Relaxed crystal structures

MgAlAsSe (R3m), relaxed in r2SCAN+rVV10:
{"group": "R3m", "cell": {"a": 4.064, "c": 20.359}, "sites": [["Al", "3a", 0, 0, 0], ["Se", "3a", 0, 0, 0.1203], ["Mg", "3a", 0, 0, 0.5026], ["As", "3a", 0, 0, 0.6298]]}

MgAlAsSe (R3m), relaxed in r2SCAN+rVV10:
{"group": "R3m", "cell": {"a": 4.067, "c": 40.64}, "sites": [["Al", "3a", 0, 0, 0], ["Se", "3a", 0, 0, 0.0603], ["Mg", "3a", 0, 0, 0.7513], ["Se", "3a", 0, 0, 0.813], ["Mg", "3a", 0, 0, 0.5046], ["As", "3a", 0, 0, 0.5683], ["Al", "3a", 0, 0, 0.2536], ["As", "3a", 0, 0, 0.3152]]}

MgS (P63/mmc), relaxed in r2SCAN+rVV10:
{"group": "P6_3/mmc", "cell": {"a": 4.283, "c": 5.273}, "sites": [["Mg", "2c", "1/3", "2/3", 0.25], ["S", "2d", "1/3", "2/3", 0.75]]}

MgAlAsSe (Pmn21), relaxed in r2SCAN+rVV10:
{"group": "Pmn2_1", "cell": {"a": 4.054, "b": 8.216, "c": 5.839}, "sites": [["Al", "2a", 0, 0.1116, 0], ["As", "2a", 0, 0.8821, 0.7351], ["Mg", "2a", 0, 0.6366, 0.0109], ["Se", "2a", 0, 0.3675, 0.7814]]}
